Relaxed structures: P-62m TaN(11-20) on I4/mmm Sr3Ti2O7(001)

3 cells of TaN(11-20) on 5 of Sr3Ti2O7(001), with [1-100] along [2-10]; the film is strained by +0.0% and −3.1% in the plane and +1.5% along its normal. The learned potential PET-MAD placed the film on the substrate, for up to three pairs of terminations. DFT then relaxed up to 6 Å on each side of the interface, with the rest of the substrate held and the rest of the film rigid, and the same atoms of each slab alone.

The interface (45 N, 70 O, 30 Sr, 45 Ta and 20 Ti atoms), relaxed in r2SCAN+rVV10:
210
Lattice="3.896 7.7921 0 -7.7921 3.896 0 0 0 46.08" pbc="T T F"
O -3.9 3.893 6.98
O -0.004 3.893 6.98
O -3.9 7.789 6.98
O -0.004 7.789 6.98
O 3.892 7.789 6.98
Sr -1.94 1.952 7.181
Sr -5.836 5.848 7.181
Sr -1.94 5.848 7.181
Sr 1.956 5.848 7.181
Sr -1.94 9.744 7.181
O -0.001 1.946 8.929
Ti -7.787 3.898 8.889
O -5.845 3.894 8.929
Ti -3.891 3.898 8.889
O -1.949 3.894 8.929
Ti 0.005 3.898 8.889
O 1.947 3.894 8.929
O -3.897 5.842 8.929
O -0.001 5.842 8.929
Ti -3.891 7.794 8.889
O -1.949 7.79 8.929
Ti 0.005 7.794 8.889
O 1.947 7.79 8.929
O -3.897 9.738 8.929
O -0.001 9.738 8.929
Sr -1.943 1.949 10.912
O -3.898 3.894 10.897
O -0.002 3.894 10.897
Sr -5.839 5.845 10.912
Sr -1.943 5.845 10.912
Sr 1.953 5.845 10.912
O -3.898 7.79 10.897
O -0.002 7.79 10.897
O 3.894 7.79 10.897
Sr -1.943 9.741 10.912
O -3.896 1.948 12.837
O 0 1.948 12.837
O -5.844 3.896 12.837
O -1.948 3.896 12.837
O 1.948 3.896 12.837
O -3.896 5.844 12.837
O 0 5.844 12.837
O -1.948 7.792 12.837
O 1.948 7.792 12.837
O -3.896 9.74 12.837
Ti 0 0 12.866
Ti -3.896 3.896 12.866
Ti 0 3.896 12.866
Ti -3.896 7.792 12.866
Ti 0 7.792 12.866
Sr -1.948 1.948 14.634
Sr -5.844 5.844 14.634
Sr -1.948 5.844 14.634
Sr 1.948 5.844 14.634
Sr -1.948 9.74 14.634
O 0 0 14.823
O -3.896 3.896 14.823
O 0 3.896 14.823
O -3.896 7.792 14.823
O 0 7.792 14.823
O -1.948 1.948 17.109
O -5.844 5.844 17.109
O -1.948 5.844 17.109
O 1.948 5.844 17.109
O -1.948 9.74 17.109
Sr 0 0 17.298
Sr -3.896 3.896 17.298
Sr 0 3.896 17.298
Sr -3.896 7.792 17.298
Sr 0 7.792 17.298
O -3.896 1.948 19.095
Ti -1.948 1.948 19.066
O 0 1.948 19.095
O -5.844 3.896 19.095
O -1.948 3.896 19.095
O 1.948 3.896 19.095
Ti -5.844 5.844 19.066
O -3.896 5.844 19.095
Ti -1.948 5.844 19.066
O 0 5.844 19.095
Ti 1.948 5.844 19.066
O -1.948 7.792 19.095
O 1.948 7.792 19.095
O -3.896 9.74 19.095
Ti -1.948 9.74 19.066
O -1.955 1.931 21.017
O -5.843 5.846 21.024
O -1.94 5.863 21.018
O 1.93 5.856 21.016
O -1.931 9.725 21.017
Sr 0.002 0.004 21.053
Sr -3.904 3.897 21.052
Sr 0.006 3.894 21.052
Sr -3.898 7.788 21.054
Sr -0.001 7.791 21.056
O -1.948 3.897 22.886
O -3.897 9.739 22.908
O 0 1.946 22.994
Ti -1.949 1.954 23.048
O -5.839 3.892 22.993
O 1.944 3.9 23.001
O -3.894 5.847 22.993
Ti -1.954 5.836 23.05
O 0.009 5.85 23.009
O -1.938 7.772 23.015
O 1.939 7.813 23.007
O -0.01 9.735 23.01
Ti -5.845 5.844 23.073
Ti 1.949 5.846 23.052
Ti -1.952 9.736 23.052
Sr -3.876 3.89 24.829
Sr -0.036 3.903 24.826
Sr -3.904 7.83 24.841
Sr 0.001 7.782 24.849
Sr -3.887 11.655 24.828
O -1.966 2.101 24.91
O -1.925 5.692 24.917
O -5.837 5.836 24.935
O 2.042 5.9 24.901
O -2.051 9.697 24.903
N 0.477 5.692 27.439
N -0.573 10.001 27.447
N -2.115 7.039 27.476
N -4.689 8.271 27.467
N 2.004 8.649 27.488
N -3.205 11.31 27.467
N -0.682 3.298 27.809
N -3.316 4.599 27.81
N -5.899 5.899 27.93
Ta -2.659 2.6 28.325
Ta -1.338 5.301 28.311
Ta -0.067 1.319 28.379
Ta -5.266 3.907 28.366
Ta 1.269 3.992 28.367
Ta -3.934 6.577 28.381
Ta -3.949 9.791 28.44
Ta 1.247 7.17 28.46
Ta -1.352 8.517 28.452
N -1.463 1.783 30.009
N -4.054 3.074 30.002
N -6.662 4.364 30.023
N 0.056 4.83 29.999
N -2.533 6.119 30.005
N -5.128 7.433 30.025
N 1.246 7.199 30.51
N -1.347 8.497 30.505
N -3.946 9.795 30.497
Ta 1.89 5.235 31.045
Ta -0.709 6.529 31.039
Ta -3.301 7.833 31.047
Ta 3.2 7.862 31.048
Ta 0.607 9.166 31.041
Ta -1.992 10.46 31.044
Ta -0.699 3.305 31.062
Ta -3.298 4.598 31.061
Ta -5.895 5.898 31.062
N 0.49 5.669 32.625
N -2.107 6.968 32.625
N -4.705 8.266 32.625
N 2.007 8.729 32.625
N -0.59 10.028 32.625
N -3.188 11.327 32.625
N -0.699 3.303 33.117
N -3.296 4.602 33.117
N -5.894 5.9 33.117
Ta -0.055 1.348 33.681
Ta -2.652 2.646 33.681
Ta -5.25 3.945 33.681
Ta 1.252 3.958 33.682
Ta -1.346 5.257 33.682
Ta -3.943 6.556 33.682
Ta 1.248 7.199 33.706
Ta -1.349 8.498 33.706
Ta -3.946 9.796 33.706
N -1.431 1.84 35.309
N -4.028 3.138 35.309
N -6.626 4.437 35.309
N 0.038 4.771 35.31
N -2.559 6.07 35.31
N -5.157 7.368 35.31
N 1.253 7.203 35.706
N -1.345 8.501 35.706
N -3.942 9.8 35.706
Ta 1.899 5.25 36.269
Ta -0.698 6.549 36.269
Ta -3.296 7.847 36.269
Ta 3.202 7.855 36.27
Ta 0.605 9.154 36.27
Ta -1.993 10.453 36.27
Ta -0.696 3.307 36.478
Ta -3.293 4.605 36.478
Ta -5.89 5.904 36.478
N 0.561 5.819 37.872
N -2.037 7.118 37.872
N -4.634 8.416 37.872
N 1.948 8.591 37.871
N -0.649 9.889 37.871
N -3.246 11.188 37.871
Ta -0.068 1.313 38.809
Ta -2.666 2.611 38.809
N -0.694 3.309 38.805
Ta -5.263 3.91 38.809
Ta 1.279 4.008 38.819
N -3.291 4.608 38.805
Ta -1.318 5.307 38.819
N -5.888 5.906 38.805
Ta -3.916 6.605 38.819
Ta 1.256 7.205 39.129
Ta -1.341 8.504 39.129
Ta -3.938 9.802 39.129

The strained slab of P-62m TaN(11-20) alone (45 N and 45 Ta atoms), relaxed in r2SCAN+rVV10:
90
Lattice="3.896 7.7921 0 -7.7921 3.896 0 0 0 25.6" pbc="T T F"
N 0.502 5.704 6.995
N -2.096 7.003 6.995
N -4.693 8.302 6.995
N 1.999 8.703 6.996
N -0.598 10.002 6.996
N -3.196 11.3 6.996
N -0.698 3.308 7.389
N -3.295 4.606 7.389
N -5.892 5.905 7.389
Ta -0.07 1.318 7.856
Ta -2.668 2.616 7.856
Ta -5.265 3.915 7.856
Ta 1.273 4 7.855
Ta -1.325 5.298 7.855
Ta -3.922 6.597 7.855
Ta 1.25 7.203 7.953
Ta -1.347 8.502 7.953
Ta -3.944 9.801 7.953
N -1.459 1.788 9.533
N -4.057 3.086 9.533
N -6.654 4.385 9.533
N 0.065 4.83 9.533
N -2.532 6.129 9.533
N -5.129 7.427 9.533
N 1.251 7.205 10.016
N -1.346 8.504 10.016
N -3.944 9.802 10.016
Ta -0.697 3.309 10.589
Ta -3.294 4.607 10.589
Ta 1.894 5.24 10.565
Ta -5.892 5.906 10.589
Ta -0.703 6.539 10.565
Ta -3.3 7.838 10.565
Ta 3.204 7.871 10.565
Ta 0.607 9.169 10.565
Ta -1.99 10.468 10.565
N -1.887 0.943 12.145
N -4.484 2.242 12.145
N -7.081 3.541 12.145
N 0.493 5.675 12.145
N -2.105 6.974 12.145
N -4.702 8.272 12.145
N -0.696 3.309 12.638
N -3.294 4.608 12.638
N -5.891 5.906 12.638
Ta -0.052 1.354 13.201
Ta -2.65 2.652 13.201
Ta -5.247 3.951 13.201
Ta 1.254 3.964 13.202
Ta -1.343 5.263 13.202
Ta -3.941 6.562 13.202
Ta 1.251 7.205 13.226
Ta -1.347 8.503 13.226
Ta -3.944 9.802 13.226
N -1.428 1.846 14.83
N -4.026 3.144 14.83
N -6.623 4.443 14.83
N 0.04 4.777 14.83
N -2.557 6.076 14.83
N -5.154 7.374 14.83
N 1.255 7.209 15.226
N -1.342 8.507 15.226
N -3.94 9.806 15.226
Ta 1.902 5.256 15.789
Ta -0.696 6.555 15.789
Ta -3.293 7.853 15.789
Ta 3.204 7.861 15.79
Ta 0.607 9.16 15.79
Ta -1.99 10.459 15.79
Ta -0.693 3.313 15.998
Ta -3.29 4.611 15.998
Ta -5.888 5.91 15.998
N 0.563 5.825 17.392
N -2.034 7.124 17.392
N -4.631 8.422 17.392
N 1.951 8.597 17.391
N -0.646 9.895 17.391
N -3.244 11.194 17.391
Ta -0.066 1.319 18.329
Ta -2.663 2.617 18.329
N -0.691 3.315 18.325
Ta -5.26 3.916 18.329
Ta 1.282 4.014 18.339
N -3.289 4.614 18.325
Ta -1.316 5.313 18.339
N -5.886 5.912 18.325
Ta -3.913 6.611 18.339
Ta 1.259 7.211 18.649
Ta -1.339 8.51 18.649
Ta -3.936 9.809 18.649
